Relaxed structures from a DFT study of Si substituting for Al at the Σ9 (221)[1-10] symmetric tilt grain boundary in CsCl-type RuAl

They can include metastable forms and reference structures, such as a clean host or a free molecule. Learned potentials proposed many of the starting structures, and made any amorphous part.

A bicrystal and its third vector (Al71Ru72Si), relaxed in r2SCAN:
144
Lattice="6.328 6.328 0 -6.328 6.328 -0.0001 0.0002 -0.0002 24.4096" pbc="T T T"
Al 0 2.818 0
Ru -2.109 4.214 0
Ru 2.109 4.214 0
Al -4.219 5.722 0
Al 0 5.723 0
Al 4.219 5.722 0
Al -2.11 9.146 0
Al 2.11 9.146 0
Ru 0 10.541 0
Ru -4.218 7.877 1.265
Ru 0 7.877 1.265
Ru 4.219 7.877 1.265
Al -2.109 6.27 1.668
Al 2.11 6.27 1.668
Al 0 12.597 1.668
Ru -4.219 4.909 2.189
Ru 0 4.909 2.189
Ru 4.219 4.909 2.189
Al -2.109 3.625 2.648
Al 2.11 3.625 2.648
Al 0 9.953 2.65
Ru 0 2.118 2.934
Ru -2.109 8.446 2.935
Ru 2.11 8.446 2.935
Al -4.218 7.012 3.681
Al 0 7.012 3.681
Al 4.219 7.012 3.681
Ru -2.109 5.638 4.164
Ru 2.11 5.638 4.164
Ru 0 11.966 4.165
Al 0 4.196 4.643
Al -2.108 10.523 4.644
Al 2.109 10.523 4.644
Ru -2.109 2.82 5.088
Ru 2.11 2.82 5.088
Ru 0 9.147 5.092
Al 0 1.45 5.551
Al -2.109 7.778 5.553
Al 2.11 7.778 5.554
Ru -4.218 6.331 6.105
Ru 0 6.332 6.108
Ru 4.219 6.331 6.105
Al -2.109 4.884 6.659
Al 2.11 4.884 6.659
Al 0 11.213 6.661
Ru 0 3.513 7.119
Ru -2.108 9.841 7.123
Ru 2.109 9.841 7.123
Al -2.111 2.138 7.566
Al 2.111 2.138 7.566
Al 0 8.467 7.579
Ru 0 0.7 8.048
Ru -2.105 7.024 8.05
Ru 2.105 7.024 8.051
Al 0 5.649 8.531
Al -4.219 5.651 8.529
Al 4.22 5.651 8.529
Ru -2.109 4.212 9.266
Ru 2.11 4.212 9.266
Ru 0 10.541 9.273
Al 0 2.717 9.567
Al -2.098 9.032 9.564
Al 2.098 9.032 9.564
Ru -4.216 7.757 10.021
Ru 4.216 7.757 10.021
Ru 0 7.729 10.084
Al 0 0.064 10.538
Al -2.121 6.377 10.538
Al 2.121 6.377 10.538
Ru -4.212 4.783 10.943
Ru 0 4.823 10.949
Ru 4.213 4.783 10.943
Ru 0 2.131 12.205
Al -2.121 3.5 12.204
Al 2.121 3.5 12.205
Al -4.217 6.939 12.205
Si 0 6.914 12.205
Al 4.218 6.939 12.205
Ru -2.064 8.415 12.205
Ru 2.064 8.415 12.205
Al 0 9.883 12.201
Ru -4.213 4.782 13.467
Ru 0 4.823 13.461
Ru 4.213 4.782 13.467
Al 0 0.064 13.871
Al -2.121 6.377 13.872
Al 2.121 6.377 13.872
Ru 0 7.728 14.326
Ru -4.216 7.757 14.389
Ru 4.216 7.757 14.389
Al 0 2.717 14.843
Al -2.098 9.032 14.846
Al 2.099 9.032 14.846
Ru -2.109 4.211 15.144
Ru 2.11 4.211 15.144
Ru 0 10.54 15.136
Al 0.001 5.649 15.879
Al -4.219 5.65 15.881
Al 4.22 5.65 15.881
Ru 0.001 0.699 16.362
Ru -2.104 7.023 16.359
Ru 2.105 7.023 16.36
Al -2.11 2.137 16.844
Al 2.112 2.137 16.844
Al 0.001 8.466 16.831
Ru 0.001 3.513 17.291
Ru -2.108 9.841 17.287
Ru 2.109 9.841 17.287
Al 0.001 11.212 17.748
Al -2.109 4.884 17.751
Al 2.11 4.884 17.751
Ru -4.218 6.331 18.305
Ru 0.001 6.332 18.302
Ru 4.219 6.331 18.305
Al 0.001 1.45 18.859
Al -2.109 7.778 18.856
Al 2.11 7.778 18.857
Ru -2.109 2.82 19.322
Ru 2.11 2.82 19.322
Ru 0.001 9.146 19.318
Al 0.001 4.195 19.767
Al -2.108 10.522 19.766
Al 2.109 10.522 19.766
Ru -2.109 5.638 20.246
Ru 2.11 5.638 20.246
Ru 0.001 11.966 20.245
Al -4.218 7.012 20.729
Al 0.001 7.012 20.729
Al 4.219 7.012 20.729
Ru 0.001 2.117 21.476
Ru -2.109 8.445 21.475
Ru 2.11 8.445 21.475
Al -2.109 3.625 21.762
Al 2.11 3.625 21.762
Al 0.001 9.952 21.76
Ru -4.218 4.908 22.221
Ru 0.001 4.909 22.221
Ru 4.22 4.908 22.221
Al -2.109 6.269 22.742
Al 2.11 6.269 22.742
Al 0.001 12.597 22.742
Ru -4.218 7.876 23.145
Ru 0.001 7.877 23.145
Ru 4.219 7.876 23.145

A bicrystal and its third vector (Al23Ru24Si), relaxed in r2SCAN:
48
Lattice="4.2186 0 0 2.1093 6.328 0 0 0.0001 24.3799" pbc="T T T"
Al 4.218 2.824 0.001
Ru 2.109 4.216 0
Al 4.218 5.726 0
Ru 2.109 1.552 1.265
Al 2.109 6.27 1.671
Ru 4.218 4.909 2.187
Al 2.109 3.627 2.649
Ru 4.218 2.117 2.933
Al 2.109 0.684 3.681
Ru 2.109 5.638 4.164
Al 4.218 4.196 4.642
Ru 2.109 2.819 5.088
Al 4.218 1.449 5.552
Ru 2.109 0.005 6.105
Al 2.109 4.886 6.659
Ru 4.219 3.512 7.116
Al 2.109 2.136 7.572
Ru 4.219 0.701 8.053
Al 4.219 5.652 8.525
Ru 2.11 4.205 9.249
Al 4.219 2.71 9.565
Ru 2.11 1.41 10.081
Al 4.219 0.035 10.526
Ru 4.219 4.818 10.94
Si 2.11 0.583 12.19
Ru 4.22 2.065 12.19
Al 2.11 3.518 12.19
Ru 4.219 4.819 13.44
Al 4.219 0.035 13.854
Ru 2.11 1.411 14.299
Al 4.219 2.711 14.815
Ru 2.11 4.206 15.131
Al 4.219 5.653 15.855
Ru 4.219 0.702 16.327
Al 2.109 2.138 16.808
Ru 4.219 3.513 17.264
Al 2.109 4.887 17.721
Ru 2.109 0.006 18.275
Al 4.218 1.45 18.828
Ru 2.109 2.82 19.292
Al 4.218 4.196 19.738
Ru 2.109 5.639 20.216
Al 2.109 0.685 20.699
Ru 4.218 2.118 21.448
Al 2.109 3.628 21.731
Ru 4.218 4.91 22.193
Al 2.109 6.27 22.71
Ru 2.109 1.552 23.115
